Relaxed structures: R-3 NaBiO3(0001) on Fd-3m Ge(100)

3 cells of NaBiO3(0001) on 5 of Ge(100), with [1-210] along [001]; the film is strained by +1.4% and −2.4% in the plane and +0.5% along its normal. The learned potential PET-MAD placed the film on the substrate, for up to three pairs of terminations. DFT then relaxed up to 6 Å on each side of the interface, with the rest of the substrate held and the rest of the film rigid, and the same atoms of each slab alone.

The strained slab of R-3 NaBiO3(0001) alone (24 Bi, 24 Na and 72 O atoms), relaxed in r2SCAN+rVV10:
120
Lattice="4.0008 4.0008 0 -12.0024 8.0016 0 0 0 33.6" pbc="T T F"
Na 2.098 2.929 6.969
Na -3.237 4.261 6.97
Na -4.57 9.596 6.969
O -0.384 0.386 7.72
O -2.815 2.202 7.718
O 0.062 3.42 7.72
O -5.273 4.753 7.721
O -1.718 5.72 7.719
O -7.052 7.054 7.72
O -4.149 7.537 7.719
O -9.483 8.87 7.719
O -6.606 10.088 7.721
Bi -1.056 2.024 8.815
Bi -2.389 7.358 8.814
Bi -7.724 8.692 8.815
Bi -0.138 5.104 8.987
Bi -5.472 6.437 8.988
Bi -10.806 7.771 8.988
O 0.523 1.419 10.1
O -1.269 3.696 10.094
O 1.635 4.917 10.091
O -6.603 5.029 10.094
O -3.699 6.25 10.091
O -0.81 6.753 10.1
O -9.033 7.584 10.091
O -6.145 8.086 10.1
O -7.936 10.364 10.094
Na 2.051 2.878 11.122
Na -3.283 4.212 11.123
Na -4.616 9.547 11.123
Na -1.005 1.984 11.995
Na -2.338 7.319 11.994
Na -7.673 8.653 11.994
O -3.026 2.543 12.979
O 0.559 3.41 12.988
O 3.377 3.933 12.992
O -4.776 4.743 12.988
O -1.957 5.267 12.992
O -7.291 6.6 12.992
O -4.36 7.878 12.979
O -9.694 9.211 12.979
O -6.109 10.078 12.988
Bi -0.145 5.094 14.002
Bi -5.479 6.427 14.002
Bi -10.814 7.761 14.002
Bi 2.104 2.838 14.358
Bi -3.23 4.171 14.358
Bi -4.564 9.506 14.358
O 0.985 1.386 15.38
O -1.417 3.997 15.368
O 1.401 4.523 15.372
O -6.752 5.331 15.368
O -3.933 5.856 15.372
O -0.349 6.721 15.38
O -9.268 7.19 15.372
O -5.683 8.054 15.38
O -8.086 10.665 15.368
Na -1.037 1.957 16.375
Na -2.371 7.291 16.375
Na -7.706 8.625 16.375
Na -0.115 5.086 17.218
Na -5.45 6.419 17.218
Na -10.784 7.753 17.218
O -2.553 2.521 18.224
O 0.266 3.044 18.228
O 3.197 4.321 18.216
O -5.069 4.378 18.228
O -2.137 5.655 18.216
O -7.471 6.989 18.216
O -3.887 7.855 18.224
O -9.221 9.189 18.224
O -6.402 9.712 18.228
Bi 2.078 2.871 19.238
Bi -3.256 4.205 19.238
Bi -4.59 9.539 19.238
Bi -1.007 1.949 19.595
Bi -2.341 7.283 19.595
Bi -7.675 8.617 19.595
O 0.805 1.774 20.604
O -4.529 3.108 20.604
O -1.711 3.634 20.608
O 1.874 4.498 20.617
O -7.045 4.967 20.608
O -3.461 5.832 20.617
O -8.795 7.165 20.617
O -5.863 8.443 20.604
O -8.379 10.302 20.608
Na -0.148 5.069 21.611
Na -5.483 6.402 21.611
Na -10.817 7.736 21.611
Na 2.127 2.839 22.469
Na -3.208 4.173 22.469
Na -4.541 9.507 22.469
O -0.343 0.298 23.498
O -2.798 2.136 23.506
O 0.113 3.363 23.501
O -5.222 4.697 23.501
O -1.676 5.632 23.498
O -7.011 6.966 23.498
O -4.132 7.471 23.506
O -9.466 8.804 23.506
O -6.555 10.031 23.501
Bi -1.018 1.952 24.609
Bi -2.351 7.286 24.609
Bi -7.686 8.62 24.609
Bi -0.1 5.031 24.781
Bi -5.434 6.365 24.781
Bi -10.769 7.698 24.781
O 0.564 1.337 25.878
O -1.22 3.636 25.878
O 1.659 4.851 25.879
O -6.554 4.97 25.878
O -3.676 6.184 25.879
O -0.77 6.672 25.878
O -9.01 7.518 25.879
O -6.104 8.005 25.878
O -7.888 10.304 25.878
Na 2.081 2.791 26.632
Na -3.254 4.125 26.632
Na -4.587 9.46 26.632
